Relaxed point defects in TiO2 (Pbca)

Each is one defect in a periodic cell, named by the atoms that it adds and removes. Nearby atoms may have rearranged, and its site needn't be the most stable one. Unless it was free, the lattice is the bulk crystal's, which may come from another functional.

One interstitial S atom (O64STi32, charge +2), loosely relaxed in r2SCAN:
97
Lattice="0 9.1885 -5.4542 0 -9.1885 -5.4542 -10.2708 0 -5.4542" pbc="T T T"
O -8.628 0.099 -14.44
Ti -8.417 -1.18 -13.056
Ti -9.547 3.382 -13.108
O -10.081 -2.11 -13.022
O -7.873 2.484 -13.04
O -6.747 -0.082 -12.802
O -5.293 2.283 -11.784
O -8.629 4.522 -11.76
O -8.641 -4.681 -11.729
O -9.332 -0.082 -11.71
O -4.17 -0.118 -11.691
O -7.518 -2.112 -11.508
Ti -7.021 3.488 -11.464
Ti -5.841 -1.163 -11.417
S -4.754 3.499 -10.527
Ti -9.524 -8.049 -10.37
Ti -8.407 -3.396 -10.381
Ti -3.26 -3.37 -10.397
Ti -9.522 1.226 -10.358
Ti -8.446 5.826 -10.39
O -7.869 -7.087 -10.313
O -10.083 -2.471 -10.305
O -4.952 -2.472 -10.298
Ti -4.337 1.162 -10.273
O -2.574 2.002 -10.338
O -7.843 2.136 -10.321
O -10.137 6.722 -10.287
O -6.765 -4.5 -10.086
O -6.053 0.103 -10.077
O -0.886 0.058 -10.062
O -6.927 4.769 -9.99
O -4.275 4.564 -9.11
O -9.337 -4.508 -9.014
O -4.165 -4.486 -9.041
O -8.644 0.093 -9.004
O -3.473 0.076 -8.989
O -9.367 4.708 -8.997
O -5.341 -7.06 -8.928
O -7.517 -2.483 -8.785
O -2.395 -2.472 -8.807
O -0.147 2.112 -8.788
O -7.552 6.776 -8.773
Ti -7.012 -8.037 -8.711
Ti -5.843 -3.392 -8.719
Ti -0.71 -3.396 -8.696
Ti -7 1.157 -8.697
Ti -1.793 1.181 -8.684
O -5.308 2.046 -8.678
Ti -5.936 5.831 -8.656
Ti -4.425 -5.874 -7.887
Ti -8.413 -1.19 -7.657
Ti -3.268 -1.218 -7.651
Ti -9.522 3.428 -7.675
O -2.71 -6.654 -7.588
O -10.089 -2.134 -7.577
O -4.946 -2.146 -7.564
O -7.88 2.489 -7.589
O -2.743 2.459 -7.574
O -4.945 7.07 -7.573
Ti -3.303 8.073 -7.571
Ti -4.43 3.352 -7.478
O -6.024 -4.724 -7.394
O -6.762 -0.112 -7.357
O -0.938 4.486 -7.376
O -0.971 -4.68 -7.341
O -1.626 -0.116 -7.341
O -6.055 4.514 -7.331
O -9.317 -0.103 -6.281
O -4.188 -0.127 -6.285
O -3.482 4.52 -6.301
O -0.123 -6.721 -6.061
O -3.752 -4.902 -6.061
O -2.382 -2.17 -6.096
O -7.53 -2.119 -6.064
O -5.319 2.457 -6.052
O -0.156 2.486 -6.059
O -2.378 7.075 -6.079
Ti -1.731 -5.839 -5.993
Ti -5.849 -1.213 -5.974
Ti -0.673 -1.151 -5.972
Ti -7.02 3.421 -5.968
Ti -1.828 3.417 -5.963
Ti -0.699 8.009 -5.984
Ti -4.388 1.116 -4.94
Ti -3.177 -3.221 -4.805
O -4.957 -2.505 -4.819
O -2.751 2.128 -4.847
O -1.672 -4.478 -4.668
O -6.061 0.056 -4.629
O -0.939 0.105 -4.631
O -1.626 4.693 -4.638
O -3.502 0.108 -3.535
O -2.396 -2.468 -3.317
Ti -1.829 1.187 -3.265
O -0.16 2.132 -3.342
Ti -0.653 -3.448 -3.249
O -1.62 -0.066 -1.9

One interstitial S atom (O64STi32, charge +4), loosely relaxed in r2SCAN:
97
Lattice="0 9.1885 -5.4542 0 -9.1885 -5.4542 -10.2708 0 -5.4542" pbc="T T T"
O -8.626 0.122 -14.46
Ti -8.413 -1.161 -13.15
O -10.095 -2.115 -13.042
O -7.855 2.457 -13.016
Ti -9.545 3.233 -12.933
O -6.757 -0.076 -12.809
O -8.56 -4.691 -11.816
O -8.635 4.496 -11.754
O -9.307 -0.153 -11.71
O -4.19 -0.054 -11.702
O -7.466 -2.11 -11.577
O -5.308 2.485 -11.509
Ti -5.802 -1.143 -11.436
Ti -6.993 3.417 -11.389
Ti -8.112 -3.435 -10.522
O -10.073 -2.714 -10.434
Ti -8.42 5.787 -10.373
Ti -9.51 -7.892 -10.34
O -7.843 -7.032 -10.294
Ti -3.328 -3.444 -10.285
O -4.942 -2.461 -10.302
Ti -9.494 1.077 -10.312
Ti -4.427 1.244 -10.326
O -7.873 2.091 -10.285
O -2.734 2.174 -10.283
O -10.086 6.748 -10.28
O -6.684 -4.522 -10.128
O -6.058 0.102 -10.073
O -6.767 4.689 -10.077
O -0.929 0.172 -10.02
O -9.427 -4.63 -9.273
O -4.164 4.675 -9.058
O -4.201 -4.518 -9.015
O -8.629 0.026 -8.983
O -3.491 0.125 -9.004
O -9.327 4.682 -9.041
O -5.293 -7.069 -8.797
Ti -0.699 -3.397 -8.75
O -7.563 -2.546 -8.791
O -2.392 -2.457 -8.831
O -5.308 2.127 -8.776
O -0.161 2.141 -8.784
O -7.519 6.718 -8.805
Ti -6.956 -8.014 -8.696
Ti -5.841 -3.398 -8.663
Ti -6.969 1.157 -8.721
Ti -1.889 1.288 -8.72
Ti -5.851 5.806 -8.706
Ti -3.302 -1.166 -7.681
Ti -9.525 3.418 -7.692
Ti -4.394 3.457 -7.681
Ti -3.379 8.148 -7.65
O -2.765 -6.752 -7.622
Ti -4.48 -5.812 -7.632
O -4.95 -2.127 -7.582
Ti -8.422 -1.247 -7.61
O -7.848 2.443 -7.576
O -4.988 7.111 -7.582
O -2.751 2.459 -7.518
Ti -1.452 6.012 -7.47
O -6.068 -4.691 -7.352
O -0.91 -4.715 -7.405
O -10.151 -2.139 -7.438
O -6.782 -0.136 -7.37
O -1.639 -0.062 -7.361
O -6.012 4.512 -7.37
O -0.892 4.308 -7.315
O -3.336 4.616 -6.395
O -3.455 -4.714 -6.279
O -4.207 -0.096 -6.298
O -9.314 -0.047 -6.252
Ti -1.884 -5.91 -6.219
O -0.156 -6.706 -6.081
O -7.53 -2.13 -6.074
O -2.385 -2.129 -6.074
Ti -0.768 -1.118 -6.143
O -5.248 2.509 -6.069
Ti -6.953 3.334 -6.065
O -2.304 7.047 -6.118
Ti -5.872 -1.149 -6.006
O -0.15 2.379 -6.038
Ti -1.867 3.322 -5.887
Ti -0.635 8.196 -5.884
Ti -3.378 -3.369 -4.982
Ti -4.439 1.181 -4.956
O -4.983 -2.485 -4.884
O -1.45 -4.504 -4.766
O -2.734 2.076 -4.826
O -0.911 -0.003 -4.616
O -6.072 0.103 -4.649
O -1.615 4.675 -4.633
S -0.373 -3.765 -4.04
O -3.519 0.093 -3.586
O -2.575 -2.483 -3.302
Ti -1.778 1.103 -3.32
O -0.157 2.084 -3.347
O -1.65 -0.062 -1.883

One interstitial S atom (O64STi32, charge -1, atomic moments summing to 0.9 μB), loosely relaxed in r2SCAN:
97
Lattice="0 9.1885 -5.4542 0 -9.1885 -5.4542 -10.2708 0 -5.4542" pbc="T T T"
O -8.505 -0.061 -14.531
O -10.215 1.569 -13.723
O -10.087 -2.119 -13.058
Ti -8.401 -1.225 -13.052
O -7.851 2.501 -13.053
Ti -9.551 3.403 -12.982
O -6.759 -0.086 -12.79
O -9.348 -0.095 -11.751
O -8.703 -4.747 -11.669
O -4.221 -0.112 -11.734
O -8.631 4.51 -11.715
O -5.35 2.453 -11.552
O -7.524 -2.138 -11.527
Ti -5.859 -1.202 -11.428
Ti -6.979 3.415 -11.442
Ti -3.276 -3.404 -10.389
Ti -9.558 1.183 -10.354
Ti -4.47 1.179 -10.403
O -2.87 2.088 -10.403
Ti -9.491 -8.161 -10.298
O -7.866 -7.114 -10.305
Ti -8.448 -3.429 -10.315
O -10.095 -2.45 -10.325
O -4.955 -2.477 -10.302
O -7.887 2.113 -10.323
Ti -8.413 5.775 -10.33
O -10.091 6.707 -10.343
O -6.764 -4.507 -10.099
O -6.123 0.064 -10.089
O -0.947 0.055 -10.104
O -6.743 4.678 -10.098
O -4.202 -4.501 -9.013
O -8.659 0.099 -9.003
O -3.546 0.077 -9.015
O -9.352 4.693 -9.031
O -4.189 4.672 -8.999
O -9.246 -4.31 -8.873
O -5.314 -7.071 -8.808
O -2.397 -2.477 -8.808
O -7.477 -2.418 -8.813
Ti -1.933 1.158 -8.774
O -5.336 2.115 -8.802
O -7.517 6.659 -8.766
Ti -6.957 -8.021 -8.702
Ti -5.846 -3.395 -8.718
Ti -0.696 -3.42 -8.74
Ti -7.001 1.178 -8.718
Ti -5.832 5.769 -8.707
Ti -4.445 -5.772 -7.678
Ti -3.277 -1.213 -7.66
Ti -4.442 3.402 -7.661
Ti -3.301 8.02 -7.673
O -2.774 -6.7 -7.641
O -10.099 -2.082 -7.595
O -4.974 -2.136 -7.564
Ti -8.391 -1.177 -7.634
O -7.879 2.476 -7.594
O -2.757 2.465 -7.595
Ti -9.575 3.357 -7.623
O -4.969 7.056 -7.576
O -6.089 -4.68 -7.377
O -0.956 -4.657 -7.376
O -6.768 -0.083 -7.359
O -1.691 -0.146 -7.362
O -6.088 4.485 -7.365
O -0.962 4.545 -7.344
O -0.261 -6.88 -6.426
O -3.551 -4.704 -6.28
O -9.332 -0.128 -6.305
O -4.208 -0.097 -6.292
O -3.533 4.497 -6.278
Ti -1.862 -5.796 -6.072
O -7.518 -2.12 -6.057
O -2.411 -2.132 -6.072
O -5.329 2.466 -6.071
O -2.4 7.067 -6.073
Ti -5.841 -1.211 -5.97
Ti -0.732 -1.163 -6.02
O -0.174 2.55 -5.997
Ti -7.014 3.403 -5.971
Ti -1.879 3.428 -6.01
Ti -0.724 7.995 -6.027
Ti -3.271 -3.426 -4.953
Ti -4.425 1.179 -4.961
O -2.751 2.11 -4.883
O -4.966 -2.472 -4.838
O -1.62 -4.378 -4.699
O -0.961 0.08 -4.656
O -6.048 0.083 -4.631
O -1.651 4.691 -4.644
S -0.449 -6.392 -4.05
O -3.52 0.097 -3.564
O -0.205 2.138 -3.461
Ti -0.716 -3.345 -3.257
O -2.412 -2.456 -3.325
Ti -1.856 1.196 -3.286
O -1.652 -0.092 -1.93

One interstitial S atom (O64STi32, charge +1, atomic moments summing to 0.8 μB), loosely relaxed in r2SCAN:
97
Lattice="0 9.1885 -5.4542 0 -9.1885 -5.4542 -10.2708 0 -5.4542" pbc="T T T"
O -8.64 0.097 -14.486
Ti -9.587 3.413 -13.152
Ti -8.422 -1.162 -13.142
O -7.899 2.496 -13.108
O -10.08 -2.119 -13.033
O -6.774 -0.082 -12.834
O -4.173 -0.121 -11.879
O -8.636 -4.692 -11.751
O -9.343 -0.103 -11.757
O -8.675 4.494 -11.749
O -5.362 2.43 -11.609
Ti -7.077 3.398 -11.556
O -7.517 -2.11 -11.532
Ti -5.876 -1.201 -11.488
Ti -4.213 0.973 -10.507
Ti -9.557 -8.007 -10.422
O -7.867 -7.076 -10.351
Ti -8.4 -3.416 -10.409
Ti -9.607 1.164 -10.413
O -7.979 2.077 -10.424
Ti -8.395 5.773 -10.386
Ti -3.228 -3.285 -10.278
O -10.069 -2.471 -10.321
O -4.929 -2.448 -10.323
O -2.685 2.091 -10.325
O -10.064 6.722 -10.305
O -6.729 4.724 -10.183
O -6.749 -4.477 -10.132
O -5.972 0.109 -10.113
O -0.918 0.091 -10.094
S -5.464 2.72 -9.422
O -3.442 0.049 -9.059
O -9.316 -4.503 -9.032
O -4.177 -4.476 -8.991
O -8.668 0.06 -9.037
O -9.301 4.687 -8.999
O -4.066 4.896 -8.857
Ti -6.98 -8.009 -8.76
O -5.298 -7.097 -8.763
O -7.519 -2.483 -8.813
O -2.35 -2.452 -8.773
Ti -7.098 1.131 -8.8
O -0.17 2.125 -8.82
Ti -5.816 5.843 -8.75
O -7.514 6.721 -8.803
Ti -5.833 -3.409 -8.734
Ti -0.658 -3.41 -8.703
Ti -1.827 1.211 -8.693
O -5.258 1.804 -8.104
Ti -4.417 -5.771 -7.654
Ti -8.409 -1.238 -7.658
Ti -9.553 3.391 -7.668
Ti -3.214 7.964 -7.728
O -2.746 -6.713 -7.581
O -10.095 -2.143 -7.572
O -4.94 -2.106 -7.593
Ti -3.27 -1.169 -7.578
O -7.882 2.454 -7.627
O -2.713 2.529 -7.573
O -4.96 7.088 -7.587
O -6.094 -4.686 -7.409
O -0.933 -4.692 -7.372
O -6.815 -0.156 -7.389
O -1.623 -0.069 -7.356
Ti -4.295 3.576 -7.407
O -6.069 4.472 -7.428
O -0.935 4.511 -7.382
O -9.335 -0.096 -6.303
O -4.207 -0.049 -6.305
O -3.543 -4.725 -6.222
O -3.436 4.585 -6.198
O -0.165 -6.714 -6.084
O -7.526 -2.134 -6.071
O -2.389 -2.116 -6.085
O -0.186 2.465 -6.101
O -2.381 7.088 -6.07
Ti -1.84 -5.758 -5.994
Ti -5.867 -1.154 -6.034
Ti -0.704 -1.195 -5.984
Ti -6.991 3.416 -6.005
Ti -0.689 8.002 -5.975
O -5.243 2.642 -5.868
Ti -1.78 3.437 -5.93
Ti -3.28 -3.414 -4.902
O -4.949 -2.455 -4.877
Ti -4.398 1.209 -4.895
O -2.719 2.141 -4.851
O -1.605 -4.497 -4.659
O -6.07 0.113 -4.666
O -0.965 0.078 -4.652
O -1.576 4.717 -4.616
O -3.487 0.089 -3.582
O -2.303 -2.417 -3.401
O -0.183 2.121 -3.359
Ti -0.672 -3.406 -3.28
Ti -1.849 1.195 -3.252
O -1.62 -0.098 -1.926

One interstitial S atom (O64STi32, charge +3, atomic moments summing to 0.8 μB), loosely relaxed in r2SCAN:
97
Lattice="0 9.1885 -5.4542 0 -9.1885 -5.4542 -10.2708 0 -5.4542" pbc="T T T"
O -8.643 0.099 -14.447
Ti -8.434 -1.172 -13.064
Ti -9.577 3.363 -13.125
O -10.085 -2.109 -13.021
O -7.884 2.478 -13.035
O -6.753 -0.086 -12.811
O -8.655 4.523 -11.756
O -8.638 -4.691 -11.728
O -4.179 -0.15 -11.71
O -9.323 -0.08 -11.708
O -5.177 2.34 -11.668
O -7.528 -2.129 -11.525
Ti -7.102 3.497 -11.491
Ti -5.868 -1.214 -11.443
S -4.737 3.62 -10.507
Ti -9.532 -8.05 -10.38
Ti -8.405 -3.407 -10.374
Ti -3.26 -3.374 -10.393
Ti -9.527 1.23 -10.353
Ti -8.452 5.849 -10.378
O -7.875 -7.086 -10.316
O -10.07 -2.468 -10.301
O -4.96 -2.484 -10.298
Ti -4.345 1 -10.277
O -7.843 2.135 -10.33
O -2.697 2.066 -10.305
O -10.131 6.736 -10.282
O -6.757 -4.509 -10.09
O -6.056 0.072 -10.084
O -0.923 0.089 -10.091
O -6.914 4.765 -10.019
O -4.212 4.604 -9.087
O -9.329 -4.516 -9.014
O -4.163 -4.491 -9.031
O -3.466 0.028 -8.987
O -8.625 0.111 -9.005
O -9.36 4.71 -8.999
O -5.338 -7.076 -8.894
O -7.511 -2.486 -8.787
O -2.396 -2.483 -8.799
O -5.284 2.115 -8.807
O -0.17 2.111 -8.797
O -7.555 6.772 -8.782
Ti -7.016 -8.047 -8.727
Ti -5.842 -3.409 -8.717
Ti -0.712 -3.4 -8.693
Ti -6.992 1.176 -8.705
Ti -1.814 1.176 -8.673
Ti -5.94 5.837 -8.664
Ti -4.417 -5.88 -7.876
Ti -8.404 -1.184 -7.664
Ti -9.526 3.433 -7.675
O -2.703 -6.646 -7.566
O -4.939 -2.165 -7.552
O -10.078 -2.129 -7.576
Ti -3.257 -1.254 -7.619
O -2.75 2.444 -7.558
O -7.875 2.487 -7.6
O -4.949 7.058 -7.574
Ti -3.282 8.05 -7.597
Ti -4.429 3.351 -7.474
O -6.03 -4.756 -7.388
O -6.742 -0.101 -7.374
O -6.052 4.503 -7.354
O -0.941 4.478 -7.379
O -0.967 -4.679 -7.336
O -1.622 -0.11 -7.339
O -9.318 -0.099 -6.285
O -4.183 -0.134 -6.279
O -3.487 4.512 -6.296
O -0.143 -6.719 -6.056
O -3.751 -4.827 -6.052
O -2.361 -2.162 -6.092
O -7.531 -2.115 -6.07
O -5.321 2.435 -6.077
O -0.161 2.48 -6.062
O -2.378 7.072 -6.076
Ti -1.733 -5.831 -5.979
Ti -5.85 -1.214 -5.981
Ti -0.655 -1.143 -5.966
Ti -7.021 3.416 -5.972
Ti -1.831 3.414 -5.957
Ti -0.704 8.013 -5.99
Ti -4.387 1.109 -4.936
Ti -3.157 -3.193 -4.788
O -4.949 -2.495 -4.81
O -2.757 2.133 -4.829
O -1.662 -4.461 -4.666
O -6.066 0.058 -4.634
O -0.933 0.11 -4.624
O -1.622 4.696 -4.639
O -3.502 0.1 -3.537
O -2.362 -2.451 -3.306
Ti -1.829 1.198 -3.264
O -0.161 2.135 -3.339
Ti -0.63 -3.446 -3.241
O -1.628 -0.069 -1.903

One interstitial P atom (O64PTi32, charge +1), loosely relaxed in r2SCAN:
97
Lattice="0 9.1885 -5.4542 0 -9.1885 -5.4542 -10.2708 0 -5.4542" pbc="T T T"
O -8.631 0.119 -14.456
O -10.071 -2.047 -13.144
Ti -8.392 -1.153 -13.109
Ti -9.572 3.411 -13.096
O -7.881 2.484 -13.019
O -6.742 -0.084 -12.811
O -8.483 -4.772 -11.839
O -9.318 -0.101 -11.722
O -4.184 -0.101 -11.717
O -8.63 4.501 -11.716
O -7.543 -2.126 -11.505
Ti -5.874 -1.226 -11.455
O -5.313 2.469 -11.498
Ti -6.991 3.385 -11.433
Ti -9.548 -7.966 -10.365
Ti -8.453 -3.442 -10.365
Ti -3.3 -3.408 -10.382
Ti -4.453 1.144 -10.367
Ti -9.566 1.166 -10.396
Ti -8.364 5.768 -10.389
O -7.875 -7.055 -10.286
O -4.972 -2.482 -10.294
O -7.881 2.113 -10.298
O -2.75 2.16 -10.25
O -10.064 6.752 -10.282
O -6.068 0.079 -10.095
O -0.938 0.129 -10.056
O -6.754 4.681 -10.076
O -6.766 -4.514 -10.039
O -10.075 -2.206 -9.904
O -9.359 -4.47 -8.954
O -4.184 -4.482 -8.975
O -8.652 0.099 -8.989
O -3.503 0.112 -8.998
O -9.347 4.675 -9.028
O -4.158 4.679 -9.005
Ti -0.679 -3.332 -8.9
O -5.307 -7.049 -8.777
O -2.38 -2.461 -8.785
O -5.314 2.11 -8.784
O -0.185 2.149 -8.787
O -7.506 6.705 -8.766
Ti -6.987 -7.986 -8.697
Ti -5.868 -3.382 -8.7
O -7.522 -2.468 -8.749
Ti -6.983 1.172 -8.742
Ti -1.853 1.171 -8.664
Ti -5.861 5.765 -8.682
Ti -9.442 3.345 -7.707
O -2.722 -6.699 -7.573
Ti -4.462 -5.738 -7.649
O -4.973 -2.11 -7.566
Ti -8.4 -1.162 -7.646
Ti -3.305 -1.201 -7.644
O -7.844 2.413 -7.588
Ti -4.42 3.388 -7.647
O -4.959 7.063 -7.556
Ti -3.289 8.013 -7.629
O -2.739 2.473 -7.542
O -10.047 -2.151 -7.356
O -6.772 -0.101 -7.363
O -6.033 4.491 -7.353
O -6.058 -4.679 -7.335
O -1.644 -0.093 -7.348
O -0.951 4.493 -7.321
O -0.811 -4.494 -7.194
O -4.229 -0.062 -6.281
O -9.34 -0.036 -6.267
O -3.503 4.506 -6.261
O -3.464 -4.712 -6.23
O -0.173 -6.672 -6.088
Ti -1.954 -5.97 -6.05
O -5.268 2.471 -6.069
O -0.182 2.471 -6.052
O -7.523 -2.098 -6.031
O -2.542 -2.037 -6.022
Ti -0.724 -1.238 -6.037
Ti -5.864 -1.142 -5.981
Ti -1.862 3.397 -5.982
O -2.377 7.072 -6.039
Ti -0.738 8.088 -5.972
P -0.376 -3.548 -5.886
Ti -6.953 3.416 -5.929
Ti -3.373 -3.363 -4.898
Ti -4.428 1.191 -4.92
O -1.393 -4.29 -4.836
O -4.989 -2.468 -4.837
O -2.753 2.127 -4.822
O -6.081 0.111 -4.623
O -0.95 0.124 -4.637
O -1.641 4.673 -4.598
O -3.51 0.077 -3.538
O -2.414 -2.52 -3.303
Ti -1.824 1.133 -3.348
O -0.187 2.136 -3.329
Ti -0.68 -3.274 -3.059
O -1.625 -0.097 -1.905

One interstitial P atom (O64PTi32, charge +3), loosely relaxed in r2SCAN:
97
Lattice="0 9.1885 -5.4542 0 -9.1885 -5.4542 -10.2708 0 -5.4542" pbc="T T T"
O -8.618 0.107 -14.467
Ti -8.413 -1.171 -13.142
O -10.091 -2.119 -13.045
O -7.828 2.457 -13.025
Ti -9.499 3.276 -13.013
O -6.76 -0.08 -12.807
O -8.566 -4.687 -11.806
O -8.627 4.493 -11.754
O -9.308 -0.144 -11.717
O -4.205 -0.049 -11.702
O -7.484 -2.109 -11.554
O -5.298 2.487 -11.507
Ti -5.818 -1.152 -11.431
Ti -6.982 3.414 -11.392
Ti -8.171 -3.431 -10.484
O -10.071 -2.646 -10.407
Ti -8.419 5.781 -10.374
Ti -9.509 -7.921 -10.349
O -7.838 -7.043 -10.302
Ti -3.317 -3.441 -10.295
O -4.939 -2.469 -10.308
Ti -9.496 1.098 -10.327
Ti -4.429 1.236 -10.321
O -7.864 2.089 -10.291
O -2.736 2.162 -10.28
O -10.082 6.747 -10.268
O -6.701 -4.516 -10.121
O -6.061 0.096 -10.063
O -6.768 4.686 -10.076
O -0.922 0.164 -10.036
O -9.402 -4.612 -9.213
O -4.184 4.658 -9.075
O -4.195 -4.535 -9.047
O -8.639 0.03 -8.98
O -3.484 0.112 -9.004
O -9.324 4.678 -9.036
O -5.291 -7.077 -8.799
O -7.547 -2.535 -8.777
O -2.394 -2.474 -8.829
O -5.307 2.118 -8.765
O -0.146 2.114 -8.778
O -7.519 6.71 -8.798
Ti -6.95 -8.025 -8.706
Ti -5.844 -3.401 -8.673
Ti -0.697 -3.406 -8.745
Ti -6.983 1.139 -8.706
Ti -1.869 1.255 -8.709
Ti -5.843 5.812 -8.708
Ti -3.286 -1.169 -7.668
Ti -9.529 3.418 -7.682
Ti -4.392 3.447 -7.69
O -2.751 -6.736 -7.611
Ti -4.457 -5.814 -7.643
O -4.944 -2.129 -7.585
Ti -8.473 -1.26 -7.604
O -7.847 2.452 -7.576
O -5.004 7.12 -7.579
Ti -3.377 8.158 -7.649
O -2.75 2.446 -7.518
Ti -1.544 5.929 -7.475
O -6.059 -4.693 -7.359
O -0.912 -4.714 -7.403
O -10.162 -2.155 -7.409
O -6.788 -0.137 -7.363
O -1.625 -0.082 -7.362
O -0.878 4.255 -7.353
O -6.001 4.518 -7.362
O -3.26 4.679 -6.467
O -3.482 -4.705 -6.305
O -4.205 -0.092 -6.304
O -9.316 -0.042 -6.264
Ti -1.872 -5.886 -6.157
O -0.156 -6.699 -6.068
O -7.539 -2.128 -6.068
O -2.386 -2.123 -6.069
Ti -0.74 -1.144 -6.099
O -0.119 2.391 -6.05
O -5.236 2.533 -6.059
Ti -6.956 3.355 -6.054
O -2.324 7.097 -6.104
Ti -5.87 -1.162 -6.016
Ti -1.814 3.301 -5.908
Ti -0.651 8.159 -5.905
Ti -3.365 -3.387 -4.995
Ti -4.435 1.186 -4.961
O -4.987 -2.487 -4.885
O -1.527 -4.486 -4.77
O -2.733 2.092 -4.833
O -6.063 0.098 -4.653
O -1.598 4.681 -4.66
O -0.916 0.022 -4.627
P -0.407 -3.736 -3.999
O -3.515 0.113 -3.586
O -2.642 -2.474 -3.293
Ti -1.786 1.13 -3.308
O -0.153 2.096 -3.348
O -1.642 -0.053 -1.897

One interstitial P atom (O64PTi32, charge +5), loosely relaxed in r2SCAN:
97
Lattice="0 9.1885 -5.4542 0 -9.1885 -5.4542 -10.2708 0 -5.4542" pbc="T T T"
O -8.659 0.076 -14.416
Ti -8.413 -1.226 -13.064
O -10.079 -2.178 -12.979
O -7.888 2.456 -12.97
O -6.77 -0.106 -12.803
Ti -9.517 3.415 -12.819
O -9.307 -0.135 -11.712
O -4.195 -0.092 -11.733
O -8.617 4.556 -11.708
O -7.497 -2.178 -11.574
O -5.327 2.481 -11.53
Ti -5.807 -1.137 -11.435
Ti -6.961 3.441 -11.376
O -9.045 -4.861 -11.311
Ti -9.443 -8.204 -10.358
Ti -3.285 -3.407 -10.38
Ti -9.528 1.111 -10.368
Ti -4.461 1.228 -10.38
O -7.869 -7.089 -10.274
Ti -8.313 -3.214 -10.312
O -4.946 -2.46 -10.308
O -2.769 2.108 -10.345
O -7.905 2.164 -10.257
Ti -8.395 5.885 -10.337
O -10.097 6.738 -10.28
P -10.097 -5.497 -10.198
O -10.069 -2.443 -10.209
O -6.792 -4.445 -10.138
O -6.086 0.112 -10.088
O -0.891 0.125 -10.062
O -6.744 4.725 -10.08
O -0.015 2.474 -9.088
O -9.342 -4.595 -9.044
O -4.205 -4.495 -9.013
O -8.632 0.1 -9.007
O -3.499 0.115 -8.993
O -9.289 4.712 -8.972
O -4.185 4.699 -9.007
O -5.341 -7.065 -8.822
O -7.533 -2.471 -8.771
O -2.392 -2.471 -8.809
O -5.324 2.139 -8.8
O -7.517 6.741 -8.801
Ti -6.992 -7.998 -8.658
Ti -5.797 -3.397 -8.732
Ti -0.74 -3.423 -8.734
Ti -1.962 1.122 -8.739
Ti -7.001 1.264 -8.711
Ti -5.863 5.76 -8.66
Ti -9.601 3.384 -7.778
O -2.84 -6.771 -7.653
Ti -4.553 -5.789 -7.719
Ti -4.406 3.418 -7.66
O -4.954 -2.115 -7.589
Ti -3.273 -1.224 -7.623
Ti -8.389 -1.14 -7.636
O -2.738 2.492 -7.624
O -4.945 7.064 -7.58
Ti -3.316 8.008 -7.626
O -0.978 -4.779 -7.453
O -10.083 -2.129 -7.515
O -7.888 2.547 -7.514
O -6.092 -4.686 -7.382
O -6.781 -0.059 -7.362
O -1.597 -0.096 -7.385
O -6.117 4.501 -7.345
O -0.918 4.508 -7.343
O -9.358 -0.086 -6.338
O -4.196 -0.094 -6.289
O -3.522 4.48 -6.273
Ti -2.099 -5.884 -6.234
O -3.497 -4.702 -6.241
O -7.535 -2.084 -6.068
O -2.385 -2.147 -6.074
O -0.196 2.405 -6.109
O -5.316 2.468 -6.061
O -2.394 7.05 -6.098
Ti -0.703 -1.25 -6.011
Ti -5.873 -1.119 -6.011
Ti -1.9 3.416 -5.999
Ti -0.771 8 -5.975
O -0.163 -6.645 -5.927
Ti -6.922 3.348 -5.946
Ti -3.405 -3.33 -4.918
O -4.959 -2.456 -4.864
Ti -4.411 1.145 -4.924
O -2.748 2.087 -4.881
O -1.191 -4.72 -4.741
O -0.931 0.064 -4.651
O -1.625 4.689 -4.661
O -6.089 0.089 -4.635
O -3.519 0.047 -3.575
O -2.394 -2.557 -3.394
Ti -1.861 1.084 -3.358
O -0.197 2.092 -3.33
Ti -0.723 -3.293 -3.141
O -1.638 -0.108 -1.92
